Relaxed surfaces of Y3AlS6 (Cmc21)

Miller indices refer to the conventional cell with roughly a = 10.6 Å, b = 13.2 Å, c = 6.4 Å. A slab's termination, or an adsorbate's site, needn't be the most stable one. Unless it was free, the lattice is the bulk crystal's, which may come from another functional.

A (110) slab (4 Al, 24 S and 12 Y atoms), relaxed in r2SCAN+rVV10:
40
Lattice="6.4189 0 0 0 8.4854 0 0 0 31.19" pbc="T T F"
S 1.482 3.499 7.687
S 1.335 7.172 8.06
Y 2.345 1.073 8.361
Al 2.383 5.296 8.804
S 4.593 5.496 8.909
S 4.567 0.917 9.592
Y 5.939 3.343 9.695
Y 6.345 7.36 10.483
S 1.169 1.348 10.611
S 1.339 5.019 10.833
S 4.508 3.472 12.04
Y 3.229 0.997 12.294
S 4.547 7.106 12.48
S 1.337 7.645 13.028
Y 2.673 5.334 13.231
S 1.443 2.903 13.812
Al 5.626 3.066 13.939
S 4.511 1.292 14.76
Y 5.883 7.394 14.866
S 4.74 4.719 15.233
S 1.531 5.561 15.957
Y 2.674 2.886 16.324
S 1.302 0.503 16.429
Al 2.416 7.214 17.251
S 4.652 7.377 17.378
Y 5.883 4.946 17.959
S 4.547 2.635 18.162
S 1.337 3.174 18.71
Y 0.019 0.798 18.896
S 1.298 6.808 19.15
S 4.549 5.261 20.357
S 4.378 0.447 20.579
Y 3.135 2.92 20.707
Y 2.729 6.937 21.494
S 1.358 0.878 21.598
S 1.384 4.784 22.281
Al 5.592 4.984 22.386
Y 5.555 0.721 22.829
S 4.545 3.108 23.13
S 4.691 6.781 23.503

A (110) slab (4 Al, 24 S and 12 Y atoms), relaxed in r2SCAN+rVV10:
40
Lattice="6.4189 0 0 0 8.4854 0 0 0 30.7401" pbc="T T F"
S 4.286 1.438 7.612
S 4.533 5.366 8.183
Y 3.085 7.54 8.426
S 1.273 5.638 8.489
Y 2.82 3.539 8.933
S 1.32 1.131 9.36
Al 5.493 1.232 9.463
Y 5.923 5.546 10.432
S 4.555 7.973 10.574
S 4.733 2.887 10.854
S 1.536 3.747 11.582
Y 2.624 1.096 11.95
S 1.323 7.165 12.03
Al 2.427 5.396 12.88
S 4.657 5.551 13.004
Y 5.869 3.144 13.585
S 4.515 0.802 13.792
S 1.312 1.377 14.29
Y 6.403 7.451 14.519
S 1.306 4.988 14.783
S 4.516 3.497 15.957
Y 3.194 1.035 16.221
S 4.521 7.108 16.45
S 1.306 7.684 16.948
Y 2.66 5.342 17.155
S 1.448 2.935 17.736
Al 5.637 3.09 17.86
S 4.533 1.32 18.71
Y 5.833 7.389 18.79
S 4.746 4.738 19.158
S 1.524 5.599 19.886
S 1.345 0.512 20.166
Y 2.714 2.94 20.308
Al 2.284 7.254 21.277
S 4.53 7.355 21.38
Y 6.029 4.947 21.807
Y 6.294 0.946 22.315
S 4.482 2.847 22.251
S 1.323 3.119 22.558
S 1.077 7.048 23.128

A (221) slab (6 Al, 36 S and 18 Y atoms), relaxed in r2SCAN+rVV10 with the first 20 atoms held:
60
Lattice="8.4854 0 0 1.7948 15.2837 0 0 0 25.1828" pbc="T T F"
S 4.708 3.315 11.133
S 9.505 14.567 11.142
S 1.3 2.86 11.435
Y 5.345 0.49 11.699
Al 7.206 7.852 11.665
S 8.98 6.478 11.751
Y 7.4 4.085 12.048
S 2.57 10.131 12.093
S 5.572 6.389 12.289
Y 9.265 12.137 12.456
Y 2.88 7.54 12.615
Al 3.075 3.348 12.723
Y 1.015 0.438 12.822
S 7.375 9.802 12.762
S 6.782 13.348 12.945
Y 4.935 11.136 12.964
S 7.083 1.704 13.309
S 3.198 13.102 13.41
S 3.498 1.382 13.724
S 2.905 5.149 14.05
S 9.481 9.052 7.636
S 6.795 13.009 7.577
S 3.038 12.755 7.933
S 0.605 1.163 7.973
S 2.795 4.705 8.348
Y 7.287 10.404 8.406
Al 7.41 2.362 8.58
Y 9.214 14.038 8.598
S 5.627 1.111 8.762
Y 0.95 6.707 9.024
Al 4.991 13.159 8.991
S 7.383 4.5 9.097
Y 2.847 2.197 9.245
S 6.812 7.861 9.39
Y 2.661 10.384 9.367
Y 4.918 5.743 9.681
S 3.252 7.75 9.891
S 8.885 11.65 9.895
S 5.233 11.171 10.102
S 4.785 14.984 10.407
S 7.528 4.68 14.584
S 4.683 8.648 14.601
S 1.259 8.267 14.763
Al 7.08 13.335 15.214
S 8.881 11.925 15.257
Y 7.355 9.474 15.489
Y 5.246 5.885 15.692
S 5.551 11.724 15.688
S 0.85 0.143 15.764
Y 7.363 2.239 15.959
Y 2.908 12.684 16.003
Y 0.931 5.861 16.141
Al 2.992 8.723 16.221
Y 3.147 1.71 16.357
S 7.101 15.225 16.374
S 5.112 3.436 16.809
S 7.204 7.278 16.931
S 1.099 3.323 17.069
S 3.23 6.765 17.285
S 2.731 10.515 17.427

A (021) slab (6 Al, 36 S and 18 Y atoms), relaxed in r2SCAN+rVV10 with the first 24 atoms held:
60
Lattice="10.6398 0 0 -5.3038 9.2236 0 0 0 29.127" pbc="T T F"
S 6.788 0.224 12.253
S 8.525 3.227 12.253
S -0.513 6.452 12.271
Y 9.518 0.649 12.491
S 3.208 2.277 12.654
S 4.961 5.307 12.654
Al 2.877 4.491 12.845
S -3.836 8.374 12.896
Y 5.962 2.706 12.974
Y -1.023 4.479 14.398
Y 0.944 7.878 14.398
S 1.665 5.192 14.597
S 0.084 1.973 14.65
S 3.668 8.167 14.65
Y 2.672 0.722 14.859
Y 6.042 6.547 14.859
S 5.353 1.055 15.117
S 7.09 4.058 15.117
S -1.761 7.174 15.346
Al 9.718 0.533 16.05
S 2.916 2.465 16.856
S 4.653 5.467 16.856
S -4.386 8.693 16.874
Y 5.645 2.89 17.094
S 1.949 0.92 7.601
S 5.51 7.076 7.601
S 7.132 0.032 8.012
S 8.864 3.025 8.012
Y -2.531 7.62 8.157
S -0.196 6.268 8.324
Y 10.004 0.368 8.413
Al 7.028 2.089 8.632
Y 2.774 2.107 9.809
S 5.386 3.039 9.75
Y 4.892 5.769 9.809
Y -0.733 4.365 10.144
Y 1.187 7.684 10.144
S -3.129 5.913 10.199
S -1.35 8.988 10.199
S 0.293 1.816 10.522
S 3.907 8.064 10.522
S 2.176 4.896 10.608
Al -2.332 7.504 11.54
S -0.639 4.517 17.328
S 1.101 7.525 17.328
S 8.228 1.395 17.493
Al -1.02 6.745 17.482
Y 2.092 4.945 17.825
Y 2.267 0.903 18.914
Y 5.684 6.808 18.914
S -2.257 7.461 19.194
S 5.086 1.081 19.349
S 6.934 4.276 19.349
Y -1.066 2.763 19.455
Y 2.41 8.77 19.455
S 10.449 0.11 19.873
S 1.457 3.246 19.909
S 3.248 6.343 19.909
Al 6.315 2.502 20.416
S 7.946 1.559 21.425

A (131) slab (6 Al, 36 S and 18 Y atoms), relaxed in r2SCAN+rVV10 with the first 22 atoms held:
60
Lattice="10.6398 0 0 -1.4635 12.3534 0 0 0 25.2665" pbc="T T F"
S 1.109 6.909 10.743
S 8.114 4.801 11.087
S 7.11 10.946 11.429
Y 5.526 3.718 11.747
S 3.546 8.866 11.832
S 2.846 4.123 11.862
Al 9.194 10.259 11.91
Y 1.951 1.627 12.09
S 9.867 1.989 12.216
S 8.863 8.134 12.558
Y 6.109 8.651 12.696
Al 9.121 3.987 12.922
Y 7.493 0.564 13.014
S 5.283 6.079 12.951
Y 2.554 6.562 13.013
S 4.656 1.327 13.232
S -0.234 11.562 13.275
Y 2.454 10.826 13.356
S -0.037 5.322 13.948
S 7.281 3.306 14.084
S 4.982 10.703 14.18
S 1.347 8.595 14.524
S 3.833 0.724 7.406
S 9.625 0.428 7.946
S 3.136 7.243 7.94
S -0.466 4.974 8.35
Y 1.623 0.039 8.525
S 4.491 10.54 8.664
Al 5.051 6.618 8.76
Y 7.086 10.592 8.853
S 4.938 4.501 9.121
S 6.819 7.862 9.148
Al 5.075 0.2 9.164
Y 2.129 4.927 9.328
Y 9.283 2.703 9.549
S 1.323 2.344 9.567
Y 2.246 9.157 9.645
S -0.716 9.855 9.604
Y 9.258 6.898 9.987
S 6.637 1.507 10.31
S 1.923 11.851 10.628
S 1.844 2.425 14.81
S 6.789 7.852 15.195
S 8.617 0.315 15.43
Al 3.889 1.6 15.406
Y 5.882 5.344 15.491
Y 9.509 7.669 15.531
S 3.17 5.709 15.623
Y 0.686 0.152 16.028
S 1.924 11.877 15.982
Y 0.702 4.473 16.391
Al 2.473 7.775 16.433
Y 6.259 10.087 16.414
Y 7.997 2.584 16.668
S 5.256 2.85 16.72
S 8.398 5.18 16.697
S 8.965 10.039 16.727
S 4.09 8.936 17.374
S 0.639 6.953 17.47
S -0.166 2.239 17.616
